Relaxed structures: amorphous Ca70Zr20Mg5P5

A learned potential made each cell by melting and quenching, and DFT then relaxed it at 0 K.

A cell of the glass, with its volume free (Ca69Mg5P4Zr20), relaxed in r2SCAN:
98
Lattice="15.3185 0 0 0 15.3185 0 0 0 15.3185" pbc="T T T"
Zr 5.466 5.707 0.055
Ca 7.93 0.475 0.275
Ca 13.567 10.397 0.45
Ca 11.46 5.456 0.74
Ca 1.234 13.106 0.822
Ca 10.125 9.131 1.012
Ca 15.116 6.873 1.064
Zr 6.576 8.298 1.142
P 4.014 3.69 1.248
Ca 10.782 13.29 1.219
Mg 1.426 9.809 1.285
Ca 13.749 0.689 1.378
Ca 4.093 0.606 1.556
Zr 8.312 5.877 1.664
Zr 6.595 3.383 1.942
Ca 1.217 3.05 1.978
Ca 7.023 12.068 1.96
Ca 10.024 2.592 2.222
Ca 3.117 6.254 2.541
Ca 4.474 9.43 3.344
Zr 6.429 6.118 3.684
Ca 12.539 8.587 3.733
Ca 13.928 12.595 3.656
Ca 7.122 0.05 3.767
Ca 4.133 3.108 4.147
Ca 13.596 3.918 4.07
Ca 8.275 8.888 4.134
Ca 3.375 13.003 4.056
Ca 10.264 5.804 4.419
Ca 0.759 9.524 4.406
Ca 11.704 0.465 4.545
Ca 0.781 0.507 4.753
Ca 10.395 11.837 4.91
Ca 7.917 3.31 5.215
Ca 6.537 11.994 5.848
P 7.893 6.4 5.901
Ca 2.765 6.851 6.082
Zr 3.541 10.293 6.33
Zr 5.854 8.028 6.351
Mg 5.42 4.856 6.494
Ca 4.655 0.644 6.798
Ca 14.084 6.534 6.777
Ca 9.105 14.806 6.817
Ca 0.82 12.516 6.876
Mg 12.68 13.757 6.992
Ca 13.248 10.341 7.104
Ca 1.634 3.591 7.346
Ca 10.197 8.03 7.295
Ca 13.745 1.671 7.566
Ca 10.945 3.9 7.615
Mg 0.994 9.031 7.759
P 4.631 6.6 8.234
Zr 3.91 9.175 8.626
Ca 4.059 12.778 8.609
Ca 7.545 2.156 8.663
Ca 7.715 5.869 8.698
Ca 7.31 10.143 8.667
Ca 10.419 11.932 8.991
Ca 1.356 0.131 9.084
Ca 4.726 4.125 9.682
Zr 2.315 6.683 9.681
Ca 10.917 0.539 9.849
Mg 1.556 11.009 9.838
Ca 7.396 13.777 9.998
Ca 13.986 12.863 10.097
Ca 13.932 4.944 10.213
Zr 5.451 7.514 10.545
Ca 14.501 8.822 10.525
Ca 4.436 0.594 10.88
P 8.675 11.367 11.205
Ca 8.909 8.382 11.298
Ca 1.709 3.507 11.436
Ca 14.022 1.223 11.501
Ca 5.46 11.005 11.514
Zr 2.815 8.793 11.682
Ca 10.272 4.628 11.757
Ca 7.873 1.728 12.126
Ca 2.106 13.063 12.2
Ca 11.482 10.746 12.37
Zr 6.786 5.264 12.469
Zr 3.796 6.025 12.529
Ca 9.668 13.712 12.744
Zr 0.811 6.838 12.847
Ca 12.584 7.462 13.388
Zr 5.822 8.044 13.478
Zr 0.835 9.978 13.486
Ca 13.643 13.556 13.769
Ca 5.482 14.012 13.832
Ca 1.482 0.962 14.047
Ca 11.213 1.636 14.029
Ca 4.918 2.708 13.977
Ca 8.01 10.75 13.979
Ca 14.279 3.898 14.177
Zr 8.437 6.972 14.348
Zr 8.215 4.018 14.753
Zr 2.295 4.787 14.827
Zr 2.84 7.742 14.791
Ca 4.105 10.806 15.017

A cell of the glass, with its volume free (Ca71Mg5P6Zr20), relaxed in r2SCAN:
102
Lattice="15.446 0 0 0 15.446 0 0 0 15.446" pbc="T T T"
Ca 5.155 12.468 0.091
Ca 8.972 3.311 0.246
Ca 14.644 6.121 0.156
P 1.754 9.171 0.219
Ca 14.805 15.377 0.419
Ca 4.753 8.693 0.565
Ca 12.787 3.015 0.777
Ca 8.91 12.874 0.801
Ca 11.07 7.029 1.146
Ca 1.216 2.975 1.416
Ca 6.773 5.823 1.695
Ca 8.139 9.473 1.852
Ca 2.711 6.211 2.028
Ca 14.69 9.223 1.953
Ca 4.897 2.507 2.429
Ca 2.867 14.73 2.537
Ca 2.583 10.553 2.626
Ca 11.66 14.957 2.784
Ca 8.172 0.529 2.888
Ca 14.984 12.917 3.343
Ca 6.193 12.53 3.506
Ca 10.641 4.09 3.595
Ca 11.215 11.166 3.572
Ca 14.627 5.532 3.784
Ca 14.042 1.839 4.272
Ca 5.299 9.046 4.707
Ca 8.401 7.04 4.756
Ca 11.898 7.71 5.005
Ca 2.115 3.384 5.072
Ca 4.825 5.517 5.058
Ca 7.428 3.239 5.213
Ca 1.929 7.727 5.224
Ca 5.107 0.114 5.746
Mg 8.354 10.278 5.723
Ca 14.716 10.052 5.874
Ca 2.801 12.019 5.903
Ca 8.979 13.699 5.942
Ca 1.024 15.35 6.045
Ca 10.817 1.558 6.293
Mg 12.698 4.548 6.276
Ca 12.849 13.751 6.266
Mg 6.093 12.092 6.733
Zr 9.684 5.012 7.084
P 4.229 7.404 7.058
Zr 14.813 6.747 7.258
Ca 11.324 10.618 7.68
Ca 15.351 3.405 7.885
Zr 6.85 6.111 7.875
Zr 9.169 7.93 7.933
Zr 5.973 9.147 8.006
Zr 2.205 5.9 8.153
Zr 11.956 6.893 8.244
Ca 4.353 3.203 8.312
Zr 2.601 9.124 8.302
Ca 0.149 12.4 8.544
Ca 7.991 2.568 8.695
Mg 4.197 11.785 8.91
Ca 14.07 0.343 9.101
Ca 6.612 14.554 9.07
Ca 2.919 14.757 9.056
P 0.652 7.671 9.21
Ca 11.869 3.488 9.4
Ca 10.425 14.906 9.541
Zr 4.554 6.802 9.636
Ca 8.213 11.2 9.674
Ca 13.985 9.32 9.849
Zr 9.489 5.736 9.958
Zr 14.676 5.808 10.372
Zr 7.339 7.769 10.461
Zr 10.504 8.563 10.575
Ca 1.502 1.966 10.745
P 14.346 3.147 10.789
P 12.052 6.265 10.76
Zr 4.511 9.466 10.753
Zr 1.9 10.793 10.807
Zr 6.596 4.946 10.911
Mg 3.174 4.781 11.398
Zr 1.959 7.758 11.39
Ca 12.308 12.246 11.369
Ca 5.242 1.579 11.557
Ca 8.916 2.31 12.11
Ca 4.316 13.019 12.076
Ca 0.409 13.587 12.102
Ca 13.436 0.988 12.476
Ca 8.283 13.699 12.54
Zr 4.808 7.127 12.732
Ca 12.035 4.281 12.84
P 15.373 6.678 12.844
Ca 12.627 7.631 13.119
Ca 6.794 10.081 13.245
Ca 0.396 3.855 13.294
Ca 8.6 6.54 13.418
Zr 3.148 9.753 13.392
Ca 15.285 9.664 13.461
Ca 10.246 10.199 13.803
Ca 2.733 0.526 14.237
Zr 2.138 6.947 14.297
Ca 4.626 4.138 14.384
Ca 10.748 0.135 14.657
Ca 6.522 0.474 15.002
Ca 1.467 12.177 15.289
Ca 12.848 12.238 15.43

A cell of the glass, with its volume free (Ca69Mg5P4Zr20), relaxed in r2SCAN:
98
Lattice="15.3335 0 0 0 15.3335 0 0 0 15.3335" pbc="T T T"
Zr 2.957 13.653 0.034
Ca 11.23 12.297 0.102
Ca 11.771 2.888 0.174
Zr 8.123 10.452 0.444
Ca 15.186 13.048 0.502
Ca 14.72 9.545 0.55
Zr 2.822 10.432 0.616
Ca 2.357 6.82 0.949
Zr 5.334 8.638 0.91
Zr 6.326 5.688 1.05
Zr 5.229 11.951 1.119
Ca 5.507 0.039 1.554
Ca 10.255 5.885 1.637
Ca 9.936 15.282 1.718
Ca 7.844 2.951 2.08
Ca 3.59 3.544 2.199
Mg 2.026 0.272 2.386
Ca 13.482 0.062 2.491
Zr 7.902 7.98 2.507
P 6.632 10.246 2.628
Zr 2.45 12.488 2.642
Ca 10.768 9.738 2.74
Ca 14.903 3.412 3.003
Ca 7.867 12.703 3.052
Ca 13.674 7.264 3.243
P 7.646 5.515 3.306
Mg 1.624 9.19 3.542
Ca 4.989 6.945 3.812
Zr 4.35 10.491 3.805
Ca 14.183 11.192 3.819
Ca 10.96 2.732 4.344
Ca 11.04 13.303 4.858
Ca 4.463 13.891 4.897
Ca 0.547 14.131 4.875
Ca 7.933 0.563 5.119
Ca 1.634 5.843 5.147
Ca 6.121 3.987 5.189
Ca 9.495 6.31 5.224
Ca 2.38 2.014 5.331
Ca 7.543 9.943 5.513
Ca 13.248 5.213 6.173
Ca 13.563 1.02 6.325
P 5.061 11.224 6.264
Ca 11.399 9.402 6.378
Ca 3.802 8.51 6.632
Ca 2.267 11.597 6.714
Ca 15.055 8.756 6.826
Ca 13.466 12.423 7.532
Ca 7.014 13.144 7.508
Ca 5.084 1.329 7.751
Ca 8.653 3.293 7.982
Ca 7.005 7.122 8.077
Ca 10.282 15.053 8.236
Ca 0.695 3.422 8.344
Ca 3.977 4.985 8.267
Ca 1.275 15.121 8.368
Zr 5.537 10.377 8.704
Ca 10.736 6.549 8.792
Ca 12.288 3.119 8.921
Ca 8.971 10.594 9.203
Ca 14.366 6.321 9.694
Ca 2.27 8.028 9.709
Ca 4.048 13.491 9.909
Ca 0.55 11.336 10.124
Ca 13.477 14.867 10.311
Ca 7.164 0.435 10.614
Ca 12.219 9.688 10.569
Ca 3.291 1.886 11.034
Ca 6.453 4.288 10.959
P 6.698 9.758 10.958
Zr 4.011 10.41 11.128
Zr 5.224 7.624 11.19
Zr 6.633 12.333 11.417
Ca 8.581 7.564 11.562
Ca 10.495 2.07 11.656
Ca 10.181 13.403 11.839
Ca 14.567 2.881 11.912
Ca 2.326 5.328 12.308
Ca 11.795 5.606 12.332
Ca 1.355 14.333 12.42
Ca 15.051 8.376 12.586
Mg 8.984 10.574 12.818
Mg 13.606 11.938 12.835
Zr 3.185 8.611 13.298
Zr 5.127 14.718 13.262
Mg 1.306 11.168 13.352
Zr 4.209 12.038 13.392
Zr 6.054 9.78 13.508
Ca 8.508 4.533 13.93
Ca 12.929 15.258 13.919
Zr 5.112 6.576 13.98
Ca 8.201 0.737 14.085
Ca 5.045 2.862 14.242
Ca 11.276 8.626 14.414
Zr 7.284 12.822 14.351
Zr 7.872 7.669 14.828
Ca 1.158 1.802 14.955
Ca 14.415 5.546 15.016

A cell of the glass, with its volume free (Ca71Mg5P6Zr20), relaxed in r2SCAN:
102
Lattice="15.4375 0 0 0 15.4375 0 0 0 15.4375" pbc="T T T"
Ca 6.667 12.19 0.176
Ca 14.077 15.372 0.288
Ca 14.54 10.44 0.36
Ca 9.282 7.902 0.62
Ca 8.563 2.515 0.704
Ca 5.96 8.798 1.248
Ca 1.769 13.077 1.882
Ca 1.89 1.493 1.966
Ca 5.454 0.066 2.173
Ca 12.411 12.873 2.194
Ca 8.903 14.279 2.203
Ca 15.169 7.224 2.378
Ca 6.846 5.236 2.521
Ca 10.82 5.146 2.639
Ca 2.634 9.246 2.779
Ca 2.966 5.157 2.865
Ca 11.942 9.089 2.995
Ca 11.563 1.182 3.088
Ca 14.309 3.726 3.313
Ca 8.652 10.716 3.34
Ca 5.169 11.956 3.825
Ca 14.725 15.168 4.067
Ca 15.068 10.874 4.205
Ca 4.939 2.715 4.723
Ca 8.497 2.094 4.761
Ca 5.257 7.634 4.91
Ca 9.164 7.389 5.152
Ca 2.893 14.711 5.27
Ca 1.49 2.939 5.554
Ca 13.051 7.069 5.806
Ca 11.523 11.85 5.79
Ca 1.381 6.845 5.877
P 14.668 4.734 5.991
Ca 7.922 13.899 6.004
Ca 11.493 3.835 6.138
Ca 2.772 10.488 6.47
Ca 14.227 2.011 7.023
Ca 7.299 4.826 7.026
Ca 6.98 10.394 7.122
Ca 11.333 15.25 7.129
Ca 15.024 13.479 7.17
Mg 4.789 13.116 7.448
Ca 14.463 9.942 7.697
Ca 5.977 0.938 7.991
Ca 10.539 9.333 8.189
Ca 3.554 3.921 8.268
Mg 2.253 0.355 8.391
Zr 9.428 2.196 8.644
Ca 4.463 7.526 8.575
P 8.796 15.088 8.59
Ca 14.921 5.701 8.688
Zr 2.114 12.611 8.997
Ca 10.727 5.539 9.182
Zr 9.648 12.522 9.363
Zr 6.914 13.424 9.618
Zr 13.759 15.181 9.63
Zr 12.068 2.405 9.67
Zr 12.343 12.237 9.654
Zr 4.547 10.998 9.793
Ca 7.786 7.604 9.995
Ca 0.403 2.469 10.199
Ca 1.503 9.134 10.227
Zr 7.438 10.759 10.478
Zr 14.986 12.156 10.546
Zr 4.174 14.006 10.48
Ca 6.765 4.084 10.594
Zr 10.72 15.196 10.648
Ca 13.014 8.427 10.774
Mg 7.686 0.643 10.852
Zr 1.09 14.574 11.164
Ca 4.087 1.71 11.463
Zr 10.189 10.211 11.547
Ca 2.675 5.273 11.793
Zr 2.398 11.941 11.833
P 10.979 12.762 11.859
Zr 13.035 1.409 12.083
Ca 13.614 4.756 12.068
Ca 9.855 2.853 12.215
Ca 4.816 8.614 12.222
Zr 8.423 12.81 12.317
Zr 13.428 14.143 12.324
Mg 5.485 12.056 12.515
Ca 10.172 6.766 12.635
P 0.262 10.566 12.669
Zr 13.095 11.135 12.737
Ca 0.32 7.844 13.417
P 11.746 9.005 13.414
Mg 7.728 9.694 13.438
Ca 0.811 1.428 13.561
Zr 0.229 12.937 13.806
Ca 6.887 0.052 13.854
Ca 6.871 5.769 13.99
Ca 3.42 14.375 14.195
Ca 10.721 14.896 14.242
Ca 2.863 10.539 14.728
P 13.081 12.833 14.752
Ca 10.493 11.222 14.985
Ca 4.481 3.036 15.162
Ca 12.318 3.143 15.188
Ca 12.71 7.002 15.214
Ca 0.43 4.497 15.268
Ca 3.388 6.777 15.258

A cell of the glass, with its volume free (Ca69Mg5P4Zr20), relaxed in r2SCAN:
98
Lattice="15.2862 0 0 0 15.2862 0 0 0 15.2862" pbc="T T T"
Ca 13.552 14.211 0.161
Ca 9.046 8.022 0.441
Ca 4.369 9.871 0.354
Ca 1.085 6.099 0.594
Ca 4.864 13.822 0.707
Ca 11.901 1.975 1.183
Ca 7.859 0.906 1.256
Ca 7.723 11.702 1.331
Ca 13.081 7.825 1.369
Mg 4.164 6.888 1.952
Ca 0.594 2.122 2.117
Ca 3.973 3.509 2.097
Ca 7.807 4.7 2.088
Ca 1.387 13.158 2.121
Ca 10.55 13.655 2.559
Ca 1.27 9.295 2.805
Ca 13.513 11.324 3.296
Ca 6.766 8.466 3.367
Ca 10.848 5.475 3.557
Ca 10.237 9.776 3.599
Ca 4.414 11.471 3.886
Ca 3.645 0.164 4.029
Ca 1.572 5.689 4.228
Ca 10.28 1.638 4.389
Ca 13.688 14.945 4.389
Ca 6.722 2.521 4.543
Zr 5.271 5.489 4.72
Ca 7.109 14.229 4.725
Mg 3.74 8.26 4.751
Ca 13.677 3.497 4.853
Ca 13.398 7.659 4.947
Zr 8.154 6.107 5.418
Zr 3.67 3.373 5.745
Ca 1.102 12.336 5.836
Ca 10.468 13.447 6.375
Ca 7.225 11.068 6.5
Ca 1.2 1.071 6.588
Zr 9.064 3.789 6.566
Zr 6.26 7.591 6.658
Ca 0.71 8.702 6.815
Ca 9.851 8.654 6.895
Mg 4.299 13.329 6.851
Zr 3.514 6.126 7.212
Zr 8.482 0.955 7.251
Zr 5.427 1.33 7.255
Ca 12.943 10.661 7.257
Ca 11.83 5.663 7.494
Ca 3.879 9.892 7.535
Zr 6.126 4.514 7.656
Ca 0.48 4.94 7.681
Ca 11.727 1.887 7.869
Zr 3.281 3.078 8.447
Zr 6.748 14.355 8.447
Zr 8.526 6.138 8.542
Ca 13.844 13.987 8.521
Mg 2.017 12.003 9.118
Zr 5.323 7.294 9.286
Zr 8.653 3.281 9.356
Ca 9.306 11.996 9.458
Zr 14.338 7.217 9.643
Zr 2.085 7.693 9.645
Mg 7.795 8.999 9.645
Ca 3.34 14.902 9.591
Ca 14.872 2.255 9.856
Ca 5.516 11.508 10.062
Ca 11.41 8.895 10.204
Ca 9.56 0.109 10.395
Zr 3.555 5.159 10.369
Ca 5.892 1.944 10.502
Ca 15.111 10.316 10.552
P 3.165 9.851 10.664
Zr 6.699 5.14 10.773
Ca 11.957 4.685 10.92
Zr 0.634 5.449 11.09
Ca 2.472 2.365 11.84
Ca 0.189 14.175 11.769
Ca 12.175 12.422 11.858
Ca 9.116 6.964 12.079
Ca 5.17 8.343 12.283
P 5.019 3.994 12.444
Ca 12.351 1.202 12.509
Ca 6.402 14.192 12.469
Ca 3.066 12.031 12.641
Ca 8.25 10.734 12.841
Ca 1.694 8.296 12.879
Ca 8.5 2.922 13.024
Ca 13.432 7.52 12.972
Zr 2.925 5.135 13.402
Ca 14.788 3.572 13.841
Ca 9.757 14.213 14.141
Ca 4.973 2.057 14.432
Ca 6.192 5.778 14.475
Ca 1.785 0.283 14.667
P 3.658 7.247 14.664
Ca 15.13 10.997 14.665
Ca 11.057 5.033 14.796
P 2.184 3.177 14.975
Ca 11.359 10.847 15.181

A cell of the glass, with its volume free (Ca71Mg5P6Zr20), relaxed in r2SCAN:
102
Lattice="15.4221 0 0 0 15.4221 0 0 0 15.4221" pbc="T T T"
Zr 1.926 12.216 0.009
Ca 8.164 11.527 0.063
Ca 0.722 3.204 0.381
Zr 3.594 1.339 0.484
Ca 13.802 11.627 0.582
Mg 0.933 14.98 0.624
Ca 13.8 6.506 0.846
P 5.732 10.223 1.039
Ca 7.234 14.514 1.501
Zr 3.865 14.111 1.57
Ca 10.778 13.346 1.925
Ca 6.661 5.09 2.048
Ca 9.957 2.094 2.052
Ca 13.567 0.092 2.237
Zr 3.38 11.268 2.197
Ca 0.824 9.05 2.476
Ca 8.146 9.097 2.618
Ca 4.567 8.223 2.727
Ca 2.591 5.001 2.859
Ca 10.43 5.921 2.934
P 8.494 12.147 2.89
Zr 5.977 11.796 3.203
Ca 13.477 3.433 3.297
Ca 12.009 9.489 3.253
Ca 5.474 1.798 3.418
Ca 0.657 12.875 3.472
Ca 1.74 1.275 3.55
Ca 13.968 6.7 4.763
Ca 4.133 14.105 4.882
Ca 7.951 14.275 4.979
Ca 11.049 0.452 5.103
Ca 8.432 3.322 5.167
Ca 12.527 12.662 5.191
Ca 3.761 10.465 5.537
Ca 8.902 11.071 5.509
Ca 6.705 6.991 5.564
Ca 14.517 0.599 5.953
P 6.206 12.131 5.969
Ca 0.544 3.982 6.181
Ca 4.388 4.054 6.278
Ca 14.701 9.855 6.427
Ca 2.153 7.245 6.605
Ca 10.37 7.546 6.63
Ca 11.862 3.894 6.702
P 10.23 13.492 6.891
Ca 0.887 13.099 7.266
Ca 6.308 1.177 7.498
Ca 2.556 0.941 7.758
Ca 4.567 13.041 8.086
Ca 10.003 0.886 8.33
Ca 6.79 9.626 8.35
Ca 11.007 10.883 8.465
Ca 7.815 13.132 8.507
Ca 12.738 13.984 8.52
Ca 7.995 4.572 8.576
Ca 13.724 6.707 8.784
Ca 14.49 2.36 9.211
Mg 2.089 4.2 9.217
Ca 4.811 6.38 9.232
Ca 3.012 10.128 9.264
Zr 4.844 2.942 10.052
Ca 15.142 11.127 10.141
Zr 2.457 13.586 10.525
Zr 15.397 14.668 10.467
Zr 5.1 15.297 10.598
Ca 11.112 4.174 10.684
Ca 1.374 7.256 10.839
Ca 9.333 7.486 10.834
Zr 2.361 1.34 11.037
Ca 10.017 13.534 11.201
Ca 8.096 1.688 11.346
Zr 5.073 12.39 11.536
Ca 12.278 0.931 11.55
Ca 12.167 10.08 11.832
Zr 13.231 13.288 11.821
Zr 3.372 4.197 12.046
Ca 4.776 8.74 12.049
Ca 8.065 10.717 11.996
Ca 0.089 4.059 12.237
Ca 6.558 4.995 12.405
Ca 13.012 6.575 12.68
Zr 2.699 11.435 12.681
Zr 5.004 1.636 12.953
Zr 6.776 14.207 12.989
Zr 0.201 12.864 13.059
Ca 15.331 0.783 13.318
Zr 3.062 14.529 13.389
P 2.483 2.089 13.593
Ca 0.083 9.414 13.728
Mg 11.091 12.242 14.055
Ca 9.9 0.047 14.301
Ca 9.621 5.116 14.525
Ca 2.24 6.553 14.568
Mg 13.024 14.515 14.611
Ca 12.546 2.94 14.794
Zr 4.962 12.271 14.82
Zr 4.07 3.877 14.877
Ca 6.665 7.906 14.936
P 5.265 15.028 14.867
Ca 10.759 8.739 15.004
Mg 3.451 9.528 15.142
Ca 7.032 2.18 15.265
